Relaxed structures from a DFT study of the aqueous cleavage of the Si-H bond of Si(OSiH3)3-H (a cluster model of silicon's native oxide) by water (helped by HF); 3 further explicit waters

They can include metastable forms and fragments. Learned potentials proposed many of the starting structures.

The reactants' complex (1 F, 19 H, 7 O and 4 Si atoms, singlet), relaxed in B3LYP-D4 in a continuum of water:
31
pbc="F F F"
Si -3.015 1.596 -0.233
O -1.411 1.482 0.171
Si 0.097 1.709 -0.408
O 1.149 1.252 0.758
Si 1.58 1.627 2.321
O 0.345 0.757 -1.687
Si 0.725 0.407 -3.25
H 0.297 3.123 -0.752
O 2.248 -1.372 0.194
F 1.113 -2.471 -1.604
O 1.013 -2.256 2.377
O -1.525 -2.166 -0.938
O -1.398 -1.234 1.639
H -3.343 0.552 -1.232
H -3.799 1.388 1.003
H -3.289 2.938 -0.8
H 2.821 0.883 2.618
H 1.806 3.087 2.428
H 0.496 1.214 3.241
H 2.116 -0.093 -3.321
H -0.22 -0.613 -3.754
H 0.603 1.642 -4.063
H 1.99 -0.429 0.2
H 1.613 -1.984 -0.831
H -0.598 -2.268 -1.245
H 1.31 -1.845 3.203
H 1.855 -1.733 1.043
H -1.323 -0.272 1.539
H -1.907 -1.49 -1.519
H -1.466 -1.567 0.709
H 0.118 -1.866 2.192

The products' complex (1 F, 19 H, 7 O and 4 Si atoms, singlet), relaxed in B3LYP-D4 in a continuum of water:
31
pbc="F F F"
Si -3.57 0.202 1.527
O -2.231 0.012 0.583
Si -0.648 0.226 0.337
O 0.012 1.011 1.584
Si 1.283 1.235 2.609
O 0.05 -1.242 0.177
Si -0.357 -2.847 0.053
H -2.463 3.289 0.519
O -0.362 1.115 -0.999
F -0.394 -0.252 -3.27
O 2.787 -0.779 -0.886
O 1.625 -1.518 -3.158
O 2.337 1.925 -1.166
H -4.556 1.032 0.798
H -3.197 0.859 2.801
H -4.143 -1.137 1.797
H 2.173 2.285 2.059
H 0.744 1.665 3.919
H 2.036 -0.033 2.757
H -1.256 -3.046 -1.108
H -1.035 -3.286 1.294
H 0.903 -3.596 -0.138
H -0.435 0.663 -1.875
H -2.063 3.303 1.166
H 0.483 -0.827 -3.223
H 2.743 0.207 -0.947
H 1.365 1.804 -1.105
H 2.053 -1.008 -0.288
H 2.105 -1.274 -2.307
H 2.568 2.481 -0.406
H 1.444 -2.47 -3.102

An intermediate (1 F, 19 H, 7 O and 4 Si atoms, singlet), relaxed in B3LYP-D4 in a continuum of water:
31
pbc="F F F"
Si -0.201 1.129 2.865
O 0.132 0.291 1.473
Si 0.332 0.893 -0.102
O -0.475 2.403 0.329
Si -0.217 4.006 0.248
O 1.109 -0.66 -0.582
Si 2.268 -1.467 0.26
H 1.573 1.618 -0.473
O -1.313 -2.108 1.413
F -0.916 -3.146 -2.762
O -0.909 0.521 -1.212
O 0.824 -1.577 -2.996
O -2.087 -1.731 -0.988
H 0.038 0.171 3.973
H -1.612 1.576 2.929
H 0.705 2.288 3.034
H -0.947 4.612 -0.9
H 1.229 4.324 0.089
H -0.702 4.655 1.494
H 3.193 -0.523 0.94
H 1.689 -2.373 1.283
H 3.042 -2.289 -0.704
H -0.754 -2.887 1.562
H -0.709 -1.332 1.493
H -1.63 -0.817 -1.138
H 0.928 -1.156 -2.077
H -1.57 1.229 -1.262
H 0.551 -0.863 -3.596
H -0.094 -2.418 -2.91
H -1.674 -2.369 -1.65
H -1.803 -2.003 -0.035

An intermediate (1 F, 19 H, 7 O and 4 Si atoms, singlet), relaxed in B3LYP-D4 in a continuum of water:
31
pbc="F F F"
Si 2.813 -2.073 -0.465
O 1.414 -1.323 -0.916
Si -0.092 -1.248 -0.231
O 0.259 -2.273 1.099
Si -0.228 -3.643 1.836
O -0.355 0.128 0.69
Si 0.105 0.401 2.267
H -1.246 -2.006 -0.737
O -2.226 2.01 -0.062
F -3.064 0.916 -2.011
O -0.515 -0.121 -1.87
O -0.638 4.075 -0.883
O 0.948 2.093 -2.04
H 3.817 -1.759 -1.51
H 2.637 -3.543 -0.391
H 3.302 -1.569 0.841
H 0.937 -4.54 2.047
H -1.239 -4.359 1.011
H -0.831 -3.335 3.158
H 1.548 0.131 2.453
H -0.695 -0.407 3.215
H -0.162 1.838 2.511
H -1.708 2.808 -0.336
H -1.545 1.353 0.223
H -2.748 1.439 -1.161
H -1.454 0.141 -1.988
H 0.026 0.72 -1.948
H -0.249 4.611 -0.172
H -1.012 4.716 -1.508
H 0.452 2.831 -1.618
H 1.749 1.988 -1.503
